Relaxed structures: P63/mmc Pt2B(0001) on Cm ScAl3N4(010) [wurtzite (11-20)]

8 cells of Pt2B(0001) on 1 of ScAl3N4(010), with [11-20] along [001]; the film is strained by −0.1% and −4.3% in the plane and +2.6% along its normal. The learned potential PET-MAD placed the film on the substrate, for up to three pairs of terminations. DFT then relaxed up to 6 Å on each side of the interface, with the rest of the substrate held and the rest of the film rigid, and the same atoms of each slab alone.

The interface (36 Al, 24 B, 48 N, 48 Pt and 12 Sc atoms), relaxed in r2SCAN+rVV10:
168
Lattice="5.592 0 0 0.0003 10.1111 0 0 0 48" pbc="T T F"
Sc 2.716 4.989 7.321
N 4.553 9.406 7.402
N 4.642 4.471 7.605
N 2.858 1.934 7.687
N 2.779 6.927 7.682
Al 3.014 0.13 7.771
Al 4.407 7.66 7.806
Al 4.484 2.709 7.898
N 1.727 4.414 9.016
Sc 0.026 10.06 8.997
Al 1.829 2.548 9.142
Al 5.574 5.096 9.094
N 0.002 7.06 9.15
Al 1.869 7.601 9.138
N 2.005 9.515 9.135
N 0.006 2.033 9.193
Al 2.841 0.035 10.742
N 2.82 2.008 10.746
N 4.776 4.523 10.739
Sc 2.772 5.04 10.674
N 4.581 9.48 10.674
Al 4.686 2.615 10.783
N 2.784 7.117 10.761
Al 4.636 7.603 10.767
N 0.002 2.079 12.327
Al 1.863 2.544 12.327
N 1.758 4.414 12.327
Al 0.037 5.108 12.327
N 0.039 7.068 12.327
Al 1.907 7.681 12.327
N 1.998 9.583 12.327
Sc 0.002 10.11 12.327
Al 2.833 0.052 13.928
N 2.835 2.012 13.928
Al 4.702 2.625 13.928
N 4.794 4.527 13.928
Sc 2.797 5.054 13.928
N 2.798 7.134 13.928
Al 4.659 7.6 13.928
N 4.554 9.47 13.928
N 0.002 2.079 15.529
Al 1.863 2.544 15.529
N 1.758 4.414 15.529
Al 0.037 5.108 15.529
N 0.039 7.068 15.529
Al 1.907 7.681 15.529
N 1.998 9.583 15.529
Sc 0.002 10.11 15.529
Al 2.833 0.052 17.13
N 2.835 2.012 17.13
Al 4.702 2.625 17.13
N 4.794 4.527 17.13
Sc 2.797 5.054 17.13
N 2.798 7.134 17.13
Al 4.659 7.6 17.13
N 4.554 9.47 17.13
N 0.002 2.079 18.73
Al 1.863 2.544 18.73
N 1.758 4.414 18.73
Al 0.037 5.108 18.73
N 0.039 7.068 18.73
Al 1.907 7.681 18.73
N 1.998 9.583 18.73
Sc 0.002 10.11 18.73
Al 2.828 0.054 20.331
N 2.828 2.021 20.332
Al 4.699 2.621 20.323
N 4.788 4.524 20.327
N 2.801 7.113 20.31
Al 4.653 7.601 20.317
N 4.556 9.477 20.335
Sc 2.789 5.036 20.364
N 5.588 2.066 21.91
Al 1.845 2.553 21.922
Al 0.03 5.102 21.926
N 0.038 7.059 21.901
Al 1.9 7.661 21.894
N 1.971 9.568 21.909
N 1.766 4.426 22.006
Sc 5.575 10.101 21.958
Al 2.774 0.049 23.523
N 2.834 1.997 23.5
Al 4.681 2.594 23.514
N 4.751 4.486 23.498
N 2.824 7.079 23.458
Al 4.643 7.587 23.483
N 4.479 9.443 23.522
Sc 2.775 5.024 23.674
N 0.135 6.987 24.931
N 0.057 1.935 24.973
Al 1.826 2.483 25.038
Al 5.569 5.117 25.05
Al 1.891 7.665 24.975
N 1.815 9.519 25.009
N 1.662 4.349 25.239
Sc 5.427 10.03 25.174
Pt 0.051 2.064 27.186
Pt 0.086 7.131 27.157
Pt 1.67 9.624 27.216
Pt 2.861 2.038 27.335
Pt 1.637 4.551 27.302
Pt 4.426 4.624 27.32
Pt 2.875 7.095 27.292
Pt 4.371 9.603 27.524
B 0.203 0.387 28.697
B 1.534 2.887 28.731
B 4.332 2.927 28.711
B 0.172 5.441 28.709
B 1.53 7.936 28.675
B 2.972 0.41 28.827
B 2.968 5.452 28.761
B 4.359 7.918 28.756
Pt 0.15 1.994 30.049
Pt 1.549 4.538 30.083
Pt 4.349 4.558 30.136
Pt 0.17 7.057 30.072
Pt 2.963 7.097 30.126
Pt 1.551 9.573 30.058
Pt 2.964 2.047 30.15
Pt 4.352 9.604 30.254
Pt 0.171 0.46 32.541
Pt 2.967 0.46 32.541
Pt 1.569 2.988 32.541
Pt 4.365 2.988 32.541
Pt 0.171 5.516 32.541
Pt 2.967 5.516 32.541
Pt 1.569 8.043 32.541
Pt 4.365 8.043 32.541
B 0.171 2.108 33.97
B 2.967 2.108 33.97
B 1.569 4.636 33.97
B 4.365 4.636 33.97
B 0.171 7.163 33.97
B 2.967 7.163 33.97
B 1.569 9.691 33.97
B 4.365 9.691 33.97
Pt 0.171 0.461 35.399
Pt 2.967 0.461 35.399
Pt 1.569 2.988 35.399
Pt 4.365 2.988 35.399
Pt 0.172 5.516 35.399
Pt 2.968 5.516 35.399
Pt 1.57 8.044 35.399
Pt 4.366 8.044 35.399
Pt 0.172 2.08 37.819
Pt 2.968 2.08 37.819
Pt 1.57 4.608 37.819
Pt 4.366 4.608 37.819
Pt 0.172 7.136 37.819
Pt 2.968 7.136 37.819
Pt 1.571 9.664 37.819
Pt 4.367 9.664 37.819
B 0.171 0.424 39.305
B 2.967 0.424 39.305
B 1.569 2.951 39.305
B 4.365 2.951 39.305
B 0.171 5.479 39.305
B 2.967 5.479 39.305
B 1.569 8.007 39.305
B 4.365 8.007 39.305
Pt 0.17 2.07 40.699
Pt 2.966 2.07 40.699
Pt 1.568 4.597 40.699
Pt 4.364 4.597 40.699
Pt 0.17 7.125 40.699
Pt 2.966 7.125 40.699
Pt 1.568 9.653 40.699
Pt 4.364 9.653 40.699

The strained slab of P63/mmc Pt2B(0001) alone (24 B and 48 Pt atoms), relaxed in r2SCAN+rVV10:
72
Lattice="5.592 0 0 0.0003 10.1111 0 0 0 26.88" pbc="T T F"
Pt 0.173 2.055 6.698
Pt 2.969 2.055 6.698
Pt 1.571 4.583 6.699
Pt 4.367 4.583 6.698
Pt 0.173 7.111 6.698
Pt 2.969 7.111 6.698
Pt 1.571 9.638 6.698
Pt 4.367 9.638 6.698
B 0.172 0.404 8.109
B 2.967 0.404 8.109
B 1.57 2.932 8.109
B 4.366 2.932 8.109
B 0.172 5.459 8.109
B 2.968 5.459 8.11
B 1.57 7.987 8.109
B 4.366 7.987 8.109
Pt 0.17 2.054 9.583
Pt 2.966 2.054 9.583
Pt 1.568 4.582 9.584
Pt 4.364 4.582 9.584
Pt 0.171 7.109 9.583
Pt 2.966 7.11 9.583
Pt 1.568 9.638 9.583
Pt 4.364 9.637 9.583
Pt 0.172 0.443 12.012
Pt 2.968 0.443 12.012
Pt 1.57 2.971 12.012
Pt 4.367 2.971 12.012
Pt 0.173 5.499 12.012
Pt 2.969 5.499 12.012
Pt 1.571 8.027 12.012
Pt 4.367 8.027 12.012
B 0.173 2.091 13.44
B 2.969 2.091 13.44
B 1.571 4.619 13.44
B 4.367 4.619 13.44
B 0.173 7.147 13.44
B 2.969 7.147 13.44
B 1.571 9.674 13.44
B 4.367 9.674 13.44
Pt 0.173 0.444 14.87
Pt 2.969 0.444 14.87
Pt 1.571 2.972 14.87
Pt 4.367 2.972 14.87
Pt 0.173 5.5 14.87
Pt 2.969 5.5 14.87
Pt 1.571 8.027 14.87
Pt 4.367 8.027 14.87
Pt 0.174 2.064 17.29
Pt 2.97 2.064 17.29
Pt 1.572 4.591 17.29
Pt 4.368 4.591 17.29
Pt 0.174 7.119 17.29
Pt 2.97 7.119 17.29
Pt 1.572 9.647 17.29
Pt 4.368 9.647 17.29
B 0.173 0.407 18.776
B 2.969 0.407 18.776
B 1.571 2.935 18.776
B 4.367 2.935 18.776
B 0.173 5.463 18.776
B 2.969 5.463 18.776
B 1.571 7.991 18.776
B 4.367 7.991 18.776
Pt 0.172 2.053 20.17
Pt 2.968 2.053 20.17
Pt 1.57 4.581 20.17
Pt 4.366 4.581 20.17
Pt 0.172 7.109 20.17
Pt 2.968 7.109 20.17
Pt 1.57 9.636 20.17
Pt 4.366 9.636 20.17
